Relaxed structures from a DFT study of the Al vacancy at the threading screw (c-type) dislocation in AlN (P63mc)

They can include metastable forms and reference structures, such as a clean host or a free molecule. Learned potentials proposed many of the starting structures, and made any amorphous part.

The defect in the dipole's cell (Al335N336, charge -2, net moment 1 μB), relaxed in r2SCAN:
671
Lattice="17.0646 -18.8737 2.4891 20.2065 18.8737 -2.4891 0 0 9.9566" pbc="T T T"
N 26.636 11.662 -1.395
N 17.361 11.697 -1.338
N 15.812 14.373 -1.338
N 20.449 11.697 -1.201
N 23.547 11.684 -1.22
N 18.892 14.417 -1.101
Al 14.23 9.907 -1.04
N 21.996 14.401 -1.036
Al 26.67 9.862 -0.852
Al 15.8 7.232 -0.84
Al 17.343 9.905 -0.775
Al 15.778 12.585 -0.846
N 20.435 17.111 -0.784
Al 18.896 7.197 -0.655
Al 25.124 7.168 -0.732
Al 20.448 9.892 -0.652
Al 23.56 9.877 -0.678
Al 25.114 12.568 -0.654
Al 17.345 4.505 -0.575
Al 22.009 7.185 -0.617
Al 18.886 12.598 -0.626
Al 22 12.582 -0.564
Al 20.454 4.495 -0.473
Al 23.579 4.479 -0.515
Al 17.312 15.29 -0.525
Al 20.437 15.28 -0.382
Al 22.022 1.8 -0.231
N 34.388 1.816 -0.221
N 4.918 4.509 -0.093
Al 14.105 -0.942 0.149
Al 1.803 0.883 0.108
Al 4.906 0.882 0.117
N 31.229 1.837 0.082
N 7.992 4.614 0.115
Al 26.644 -0.945 0.222
Al 35.961 0.879 0.156
N 9.366 2.065 0.196
N 32.82 4.494 0.246
Al 7.969 0.926 0.282
Al 32.798 0.913 0.302
N 9.6 7.224 0.394
Al 25.097 -3.586 0.495
Al 6.466 3.596 0.5
N 11.159 9.913 0.526
N 11.046 -4.511 0.608
N 29.795 -4.514 0.628
Al 29.69 -1.242 0.638
N 11.168 4.527 0.575
Al 11.08 1.325 0.656
N 29.726 4.475 0.738
N 12.715 7.222 0.742
Al 12.662 -3.542 0.803
Al 7.989 6.354 0.808
Al 26.625 -6.3 0.86
Al 28.134 -3.689 0.879
N 31.434 -1.886 0.935
Al 9.483 3.754 0.895
N 28.192 7.172 0.906
N 14.261 9.919 0.862
N 12.87 1.935 0.994
Al 31.32 3.482 0.969
N 26.634 9.86 1.049
N 7.958 -4.515 1.086
N 14.279 4.552 1.068
N 15.818 7.221 1.061
N 17.359 9.917 1.126
N 15.802 12.633 1.054
Al 11.127 -6.292 1.188
Al 29.742 -6.276 1.246
N 26.635 4.466 1.153
Al 11.124 6.317 1.153
N 18.901 7.191 1.247
N 25.091 7.171 1.167
N 20.45 9.898 1.25
N 23.544 9.886 1.224
N 25.089 12.584 1.249
Al 9.572 -9.007 1.342
N 28.202 1.723 1.282
N 17.347 4.478 1.325
Al 29.782 6.256 1.314
N 21.997 7.181 1.285
Al 12.676 9.015 1.3
N 18.902 12.616 1.275
N 21.996 12.599 1.337
N 4.89 -4.487 1.372
N 9.435 -1.799 1.382
N 20.445 4.474 1.429
N 23.548 4.468 1.388
N 17.348 15.325 1.37
Al 31.289 -3.581 1.541
N 15.775 1.746 1.538
Al 12.691 3.661 1.521
Al 28.223 8.962 1.49
Al 14.221 11.714 1.453
N 20.446 15.306 1.517
Al 8.008 -6.321 1.578
Al 9.535 -3.657 1.577
N 6.394 -1.784 1.561
N 34.363 -1.732 1.624
N 25.081 1.765 1.583
Al 28.219 3.58 1.608
Al 14.235 6.344 1.552
Al 15.783 9.019 1.607
N 3.335 -1.772 1.691
N 18.883 1.768 1.651
N 21.991 1.768 1.672
Al 26.669 6.274 1.661
Al 25.106 8.967 1.735
Al 26.65 11.637 1.689
Al 17.325 11.712 1.74
Al 15.743 14.427 1.725
Al 17.331 6.3 1.799
Al 18.885 8.998 1.795
Al 21.997 8.986 1.841
Al 6.458 -3.618 1.946
Al 15.768 3.602 1.883
Al 20.442 6.293 1.909
Al 23.555 6.284 1.869
Al 20.437 11.691 1.875
Al 23.55 11.676 1.857
N 17.307 -0.934 1.965
N 20.43 -0.925 1.965
N 23.538 -0.932 1.999
N 1.796 0.925 2.01
N 4.906 0.927 2.024
Al 25.115 3.595 1.975
Al 18.87 14.395 1.977
Al 21.993 14.378 2.04
Al 3.348 -3.604 2.095
N 14.099 -1 2.065
N 26.601 -0.957 2.096
Al 14.147 0.924 2.135
N 35.944 0.934 2.051
Al 18.882 3.6 2.059
Al 21.998 3.597 2.086
N 18.873 -3.615 2.244
Al 32.711 -0.945 2.241
Al 10.634 -0.606 2.151
N 7.981 0.933 2.153
N 32.748 0.97 2.219
N 18.868 -14.378 2.349
N 21.99 -3.612 2.261
Al 7.86 -0.905 2.26
Al 29.323 0.748 2.288
Al 17.314 0.908 2.309
Al 23.538 0.906 2.349
Al 26.565 0.88 2.26
Al 20.428 17.074 2.288
N 15.744 -14.378 2.45
N 20.43 -6.295 2.431
N 15.753 -3.631 2.366
N 25.104 -3.62 2.399
N 29.578 -0.961 2.403
Al 1.784 -0.911 2.394
Al 4.88 -0.916 2.368
Al 35.926 -0.908 2.379
Al 20.433 0.909 2.354
N 6.476 3.622 2.405
N 17.312 -11.693 2.529
N 20.426 -11.679 2.493
N 18.872 -8.993 2.522
N 21.981 -8.973 2.55
N 17.317 -6.308 2.486
N 23.547 -6.296 2.521
N 23.525 -11.639 2.608
N 15.762 -9.013 2.64
Al 18.871 -1.782 2.645
N 11.081 1.11 2.63
N 14.192 -11.692 2.714
N 25.102 -8.978 2.723
N 14.207 -6.351 2.689
N 12.633 -3.702 2.704
N 28.195 -3.669 2.742
Al 15.739 -1.776 2.695
Al 21.986 -1.78 2.665
Al 3.354 1.78 2.695
N 8.025 6.346 2.708
N 26.655 -6.304 2.761
Al 25.082 -1.783 2.772
Al 6.455 1.781 2.797
Al 34.372 1.755 2.809
N 9.556 3.726 2.761
Al 17.316 -15.299 2.896
Al 20.425 -15.296 2.872
N 12.64 -9.007 2.901
Al 20.432 -4.475 2.9
N 31.273 3.613 2.888
Al 18.877 -12.6 3.046
N 11.076 -11.694 3.027
Al 17.326 -4.482 2.952
Al 23.54 -4.475 2.981
Al 4.911 4.486 2.982
Al 14.207 -15.303 3.071
Al 21.976 -12.584 3.088
Al 20.429 -9.885 3.11
Al 18.882 -7.185 3.067
Al 21.981 -7.17 3.089
N 11.084 -6.322 3.089
N 29.785 -6.253 3.145
Al 28.154 -1.828 3.059
Al 9.529 1.891 3.125
N 11.161 6.308 3.055
Al 15.771 -12.605 3.155
Al 17.332 -9.904 3.152
Al 23.522 -9.859 3.219
N 9.533 -9.005 3.241
Al 15.788 -7.213 3.194
Al 14.238 -4.542 3.162
Al 26.628 -4.493 3.246
Al 12.696 -1.958 3.248
Al 7.978 4.542 3.234
N 29.736 6.275 3.214
N 12.713 8.996 3.201
Al 14.226 -9.907 3.34
Al 25.083 -7.177 3.26
Al 32.875 4.492 3.302
N 14.264 11.698 3.349
Al 12.665 -12.611 3.409
N 9.425 -3.772 3.433
N 12.684 3.563 3.417
N 14.256 6.292 3.447
N 28.192 8.97 3.392
Al 26.639 -9.859 3.462
Al 12.679 -7.214 3.485
N 7.951 -6.349 3.48
N 31.315 -3.45 3.469
Al 31.33 1.886 3.498
N 28.098 3.654 3.497
Al 9.569 7.214 3.465
N 15.808 8.995 3.506
Al 11.122 -9.912 3.646
Al 28.194 -7.16 3.561
N 26.62 6.298 3.565
N 25.084 8.979 3.637
Al 11.129 9.916 3.603
N 17.355 11.702 3.639
N 26.637 11.66 3.592
N 15.81 14.414 3.618
Al 11.107 -4.533 3.68
Al 29.725 -4.446 3.708
N 10.955 -1.362 3.732
Al 11.091 4.522 3.671
N 17.349 6.277 3.699
N 18.9 8.987 3.696
N 21.994 8.984 3.743
N 15.793 3.565 3.775
Al 29.75 4.482 3.799
N 20.444 6.277 3.81
N 23.536 6.274 3.772
Al 12.669 7.211 3.83
N 20.448 11.698 3.777
N 23.546 11.692 3.759
Al 9.567 -7.221 3.858
N 6.426 -3.591 3.857
N 29.617 1.22 3.949
N 25.076 3.573 3.882
Al 14.226 9.911 3.94
N 18.899 14.412 3.879
N 22.003 14.404 3.943
N 3.335 -3.578 3.995
N 14.148 0.853 4.042
N 18.889 3.576 3.958
N 21.986 3.574 3.987
Al 28.222 7.18 3.98
N 7.886 -0.875 4.104
N 26.581 0.879 4.131
Al 12.435 1.749 4.118
Al 14.204 4.499 4.116
Al 15.777 7.206 4.137
Al 26.665 9.864 4.131
Al 15.776 12.612 4.12
Al 7.965 -4.61 4.212
Al 9.297 -2.057 4.18
N 32.79 -0.845 4.16
N 17.317 0.876 4.203
N 23.527 0.879 4.25
Al 17.333 9.903 4.2
N 20.459 17.112 4.191
N 1.785 -0.88 4.293
N 4.873 -0.884 4.269
N 35.946 -0.868 4.271
N 20.432 0.881 4.254
Al 26.636 4.544 4.258
Al 18.883 7.195 4.322
Al 25.101 7.195 4.25
Al 20.442 9.893 4.326
Al 23.554 9.887 4.302
Al 25.117 12.575 4.325
Al 4.897 -4.51 4.448
Al 28.027 1.989 4.372
Al 17.313 4.495 4.399
Al 21.996 7.191 4.362
Al 18.886 12.595 4.354
Al 22 12.586 4.416
N 18.903 -1.813 4.544
Al 31.193 -1.768 4.474
Al 20.434 4.497 4.505
Al 23.547 4.495 4.467
Al 17.326 15.294 4.45
N 15.823 -1.835 4.587
N 22.013 -1.807 4.566
N 3.371 1.809 4.595
Al 15.701 1.798 4.566
Al 20.446 15.282 4.594
Al 6.433 -1.816 4.703
N 25.142 -1.8 4.672
Al 34.347 -1.788 4.659
N 6.5 1.812 4.698
Al 18.864 1.806 4.722
Al 25.084 1.802 4.694
N 34.428 1.827 4.706
N 17.31 -15.263 4.796
N 20.427 -15.262 4.773
N 20.449 -4.496 4.801
Al 3.337 -1.811 4.776
Al 21.985 1.805 4.753
N 18.877 -12.58 4.947
N 17.337 -4.514 4.852
N 23.574 -4.491 4.883
N 28.296 -1.837 4.896
N 4.932 4.504 4.886
N 14.187 -15.264 4.966
N 21.989 -12.566 4.99
N 20.438 -9.881 5.012
N 18.887 -7.197 4.968
N 22.001 -7.179 4.991
Al 17.352 -0.885 5.037
Al 20.451 -0.884 5.043
N 9.634 1.886 4.986
N 15.758 -12.585 5.055
N 17.328 -9.903 5.053
N 23.548 -9.86 5.119
N 15.787 -7.24 5.094
N 14.271 -4.629 5.058
N 26.702 -4.496 5.139
N 12.929 -2.098 5.072
Al 23.568 -0.881 5.083
Al 1.812 0.884 5.087
Al 4.927 0.88 5.102
Al 35.982 0.883 5.122
N 8.039 4.542 5.125
Al 17.304 -17.096 5.198
N 14.205 -9.899 5.241
N 25.121 -7.181 5.16
Al 14.309 -0.937 5.168
Al 26.75 -0.905 5.18
Al 8.098 0.915 5.224
N 32.859 4.545 5.201
N 12.642 -12.576 5.306
Al 18.892 -3.579 5.323
Al 22.002 -3.574 5.339
Al 32.949 0.916 5.336
Al 18.872 -14.399 5.426
N 26.672 -9.867 5.361
N 12.648 -7.223 5.388
Al 15.792 -3.598 5.435
N 31.446 1.931 5.356
N 9.607 7.216 5.364
Al 15.761 -14.407 5.526
N 11.09 -9.908 5.547
N 28.241 -7.178 5.458
Al 20.438 -6.273 5.509
Al 25.118 -3.564 5.483
Al 6.477 3.583 5.491
N 11.159 9.908 5.503
Al 17.328 -11.704 5.606
Al 20.427 -11.687 5.57
Al 18.883 -8.988 5.599
Al 21.98 -8.966 5.63
Al 17.339 -6.291 5.56
Al 23.547 -6.265 5.601
N 11.097 -4.524 5.573
N 29.825 -4.472 5.598
Al 11.218 -1.463 5.571
N 11.173 4.525 5.565
Al 23.517 -11.656 5.693
Al 15.791 -9.015 5.72
N 29.725 4.496 5.69
N 12.709 7.212 5.728
Al 14.224 -11.699 5.788
Al 25.088 -8.964 5.802
N 9.539 -7.215 5.76
Al 14.265 -6.355 5.783
Al 26.653 -6.258 5.838
Al 12.8 -3.769 5.832
Al 28.231 -3.483 5.808
Al 9.567 3.565 5.818
Al 8.017 6.313 5.781
N 14.261 9.911 5.839
Al 29.826 0.956 5.909
N 28.191 7.189 5.881
Al 12.676 -9.008 5.98
N 9.406 -1.954 6.001
Al 31.374 3.653 5.988
N 14.28 4.509 6
N 15.814 7.208 6.034
N 26.646 9.887 6.03
N 15.82 12.609 6.023
Al 11.121 -11.702 6.111
N 7.974 -4.554 6.116
N 12.704 1.776 6.094
Al 11.118 6.303 6.146
N 17.362 9.906 6.101
Al 11.131 -6.306 6.16
Al 29.743 -6.241 6.218
N 28.155 1.83 6.205
N 26.651 4.488 6.164
N 18.904 7.189 6.224
N 25.095 7.183 6.152
N 20.454 9.897 6.228
N 23.549 9.892 6.203
N 25.102 12.598 6.224
Al 9.574 -9.006 6.318
N 4.9 -4.476 6.35
N 31.364 -1.699 6.32
N 17.349 4.483 6.303
Al 29.779 6.274 6.286
N 22.001 7.181 6.264
Al 12.676 9.009 6.278
N 18.909 12.61 6.255
N 22.004 12.6 6.316
Al 12.689 3.627 6.436
N 20.451 4.474 6.408
N 23.556 4.465 6.368
Al 14.227 11.706 6.421
N 17.362 15.32 6.357
N 15.814 1.778 6.472
Al 14.233 6.313 6.509
Al 28.229 8.978 6.47
N 20.46 15.304 6.493
Al 8.015 -6.345 6.582
Al 9.558 -3.655 6.553
Al 31.29 -3.532 6.559
N 6.492 -1.754 6.601
N 34.447 -1.748 6.555
N 25.133 1.745 6.594
N 18.9 1.772 6.624
Al 28.247 3.605 6.644
Al 15.783 9.008 6.58
N 3.365 -1.769 6.677
N 22.011 1.767 6.655
Al 26.674 6.293 6.656
Al 25.115 8.982 6.716
Al 17.334 11.696 6.717
Al 26.676 11.677 6.666
Al 15.782 14.377 6.719
Al 17.333 6.302 6.776
Al 23.561 6.284 6.849
Al 18.89 8.995 6.773
Al 22.002 8.987 6.819
Al 23.562 11.683 6.835
Al 6.479 -3.609 6.929
N 17.36 -0.933 6.942
N 20.46 -0.925 6.944
Al 15.774 3.611 6.862
Al 20.446 6.293 6.887
Al 20.445 11.69 6.853
N 14.329 -0.95 7.03
N 23.582 -0.93 6.981
Al 11.514 0.824 7.045
N 1.82 0.926 6.988
N 4.94 0.93 6.998
N 35.985 0.938 7.025
Al 18.888 3.602 7.035
Al 25.13 3.588 6.956
Al 18.886 14.391 6.953
Al 22.007 14.38 7.018
N 17.321 -17.062 7.098
Al 3.359 -3.6 7.078
N 26.766 -0.952 7.089
Al 14.331 0.883 7.136
N 8.132 0.956 7.144
Al 22.007 3.596 7.068
N 18.89 -3.615 7.224
N 22.007 -3.61 7.239
Al 8.158 -0.962 7.211
Al 32.908 -0.887 7.2
Al 26.747 0.92 7.238
N 32.939 0.959 7.19
N 18.875 -14.377 7.328
N 15.778 -3.629 7.341
Al 4.938 -0.912 7.342
N 11.367 -0.898 7.268
Al 17.345 0.91 7.281
Al 20.452 0.909 7.332
Al 23.578 0.907 7.335
Al 20.459 17.07 7.271
N 15.753 -14.375 7.428
N 20.438 -6.296 7.41
N 25.132 -3.604 7.379
Al 1.81 -0.909 7.373
Al 35.967 -0.905 7.364
N 6.492 3.617 7.389
N 17.318 -11.691 7.507
N 20.434 -11.681 7.472
N 18.877 -8.994 7.501
N 21.989 -8.977 7.53
N 17.326 -6.31 7.462
N 23.557 -6.289 7.501
N 23.543 -11.658 7.591
N 15.766 -9.006 7.621
Al 18.902 -1.781 7.628
Al 22.016 -1.778 7.642
N 14.203 -11.674 7.69
N 25.11 -8.973 7.701
N 14.22 -6.332 7.683
N 26.678 -6.282 7.732
N 12.689 -3.691 7.686
N 28.281 -3.566 7.708
Al 15.817 -1.786 7.715
Al 25.158 -1.761 7.722
Al 3.378 1.779 7.67
Al 6.509 1.762 7.741
N 9.593 3.709 7.717
N 8.034 6.352 7.674
Al 34.446 1.773 7.837
N 31.294 3.601 7.848
Al 17.324 -15.297 7.875
Al 20.434 -15.296 7.85
N 12.641 -8.991 7.881
Al 17.34 -4.487 7.927
Al 20.446 -4.475 7.878
N 29.786 0.67 7.933
Al 14.219 -15.295 8.046
Al 18.882 -12.599 8.025
N 11.084 -11.681 8.012
Al 18.888 -7.186 8.045
Al 23.561 -4.465 7.959
Al 12.742 -1.823 7.956
Al 4.921 4.48 7.963
N 11.165 6.315 8.046
Al 15.776 -12.599 8.131
Al 21.984 -12.589 8.069
Al 17.335 -9.901 8.132
Al 20.435 -9.887 8.089
Al 21.991 -7.17 8.067
N 11.084 -6.272 8.063
N 29.78 -6.264 8.121
Al 28.304 -1.737 8.124
Al 23.533 -9.867 8.195
N 9.538 -8.981 8.22
Al 15.795 -7.206 8.18
Al 25.099 -7.165 8.23
Al 14.259 -4.516 8.184
Al 26.682 -4.452 8.18
Al 31.364 1.74 8.188
Al 8 4.551 8.174
N 29.741 6.247 8.189
N 12.715 9 8.178
Al 14.229 -9.893 8.321
Al 9.524 1.98 8.312
N 12.834 3.743 8.317
Al 32.88 4.465 8.307
N 14.268 11.687 8.322
Al 12.686 -12.581 8.395
Al 26.64 -9.867 8.438
N 31.365 -3.6 8.43
N 14.295 6.342 8.411
Al 9.571 7.212 8.448
N 28.195 8.958 8.37
Al 12.677 -7.193 8.459
Al 28.195 -7.165 8.538
N 7.997 -6.276 8.476
N 9.566 -3.478 8.47
N 28.233 3.486 8.541
N 15.821 9.008 8.482
Al 11.123 -9.897 8.627
Al 11.151 4.513 8.63
N 26.653 6.245 8.553
N 25.095 8.963 8.615
Al 11.126 9.906 8.582
Al 11.163 -4.471 8.667
Al 29.748 -4.471 8.69
N 29.842 -0.692 8.676
N 11.273 1.441 8.68
N 17.363 6.285 8.68
N 23.551 6.262 8.748
N 18.907 8.987 8.675
N 22 8.979 8.721
Al 9.584 -7.194 8.85
N 6.454 -3.567 8.82
N 25.112 3.547 8.849
N 15.824 3.581 8.773
Al 29.815 4.453 8.801
N 20.455 6.275 8.788
Al 12.682 7.218 8.798
N 18.911 3.575 8.935
N 3.355 -3.576 8.977
Al 31.463 -1.823 9.042
N 14.33 0.868 8.99
N 22.008 3.57 8.967
Al 28.235 7.162 8.964
N 8.109 -0.863 9.141
N 32.982 -0.813 9.07
N 26.747 0.833 9.144
Al 12.933 2.058 9.133
Al 14.281 4.597 9.121
Al 8.052 -4.482 9.159
N 4.929 -0.876 9.235
N 17.367 0.876 9.181
N 20.46 0.88 9.232
N 23.58 0.873 9.23
Al 26.709 4.449 9.221
N 1.813 -0.88 9.272
N 35.988 -0.874 9.264
Al 28.465 1.665 9.273
Al 4.927 -4.497 9.425
Al 9.74 -1.74 9.45
N 18.876 -1.81 9.529
N 21.997 -1.809 9.542
Al 6.526 -1.802 9.617
N 15.737 -1.816 9.618
N 25.103 -1.826 9.619
N 3.356 1.81 9.571
N 6.451 1.823 9.641
Al 15.8 1.802 9.596
Al 25.185 1.779 9.637
Al 3.376 -1.806 9.744
Al 34.402 -1.786 9.676
Al 18.9 1.806 9.705
N 17.321 -15.26 9.775
N 20.437 -15.262 9.751
N 17.311 -4.505 9.831
N 20.435 -4.495 9.779
N 12.563 -1.906 9.812
N 14.208 -15.26 9.946
N 18.878 -12.577 9.925
N 18.876 -7.192 9.947
N 23.555 -4.499 9.86
N 15.761 -12.577 10.031
N 21.991 -12.571 9.97
N 17.321 -9.893 10.032
N 20.434 -9.881 9.99
N 21.991 -7.182 9.967
N 28.119 -2.027 9.997
Al 17.312 -0.882 10.025
Al 20.437 -0.885 10.02
N 23.542 -9.865 10.093
N 15.762 -7.211 10.078
N 25.104 -7.2 10.131
N 26.65 -4.562 10.081
N 14.187 -4.534 10.077
Al 23.553 -0.889 10.052
Al 17.329 -17.093 10.179
N 14.2 -9.896 10.22
N 12.647 -12.592 10.294
N 26.669 -9.872 10.34
Al 18.876 -3.578 10.3
Al 21.989 -3.576 10.316
Al 18.88 -14.396 10.404
N 12.631 -7.211 10.358
N 28.23 -7.191 10.44
Al 15.764 -3.585 10.426
Al 15.773 -14.397 10.504
Al 20.429 -11.687 10.548
N 11.088 -9.91 10.525
Al 17.327 -6.283 10.542
Al 20.431 -6.272 10.486
Al 17.328 -11.697 10.584
Al 18.879 -8.984 10.578
Al 21.977 -8.968 10.606
Al 23.537 -6.273 10.576
Al 23.52 -11.659 10.665
Al 15.779 -8.999 10.699
N 9.536 -7.212 10.747
Al 14.225 -11.7 10.771
Al 25.081 -8.976 10.778
Al 14.225 -6.304 10.754
Al 12.671 -9 10.957
Al 11.122 -11.709 11.085
N 17.306 -17.064 12.08
